Relaxed surfaces of ThTe3 (P21/m)

Miller indices refer to the conventional cell with roughly a = 6.2 Å, b = 4.3 Å, c = 10.5 Å, beta = 98.4°. A slab's termination, or an adsorbate's site, needn't be the most stable one. Unless it was free, the lattice is the bulk crystal's, which may come from another functional.

A (001) slab (6 Te and 2 Th atoms), relaxed in r2SCAN+rVV10:
8
Lattice="4.4145 0 0 0 6.2162 0 0 0 22.7754" pbc="T T F"
Te 1.104 0.53 7.874
Te 1.104 3.989 7.875
Th 3.311 5.367 9.733
Te 3.311 2.26 10.728
Te 1.104 5.368 12.048
Th 1.104 2.261 13.043
Te 3.311 0.882 14.902
Te 3.311 3.64 14.901
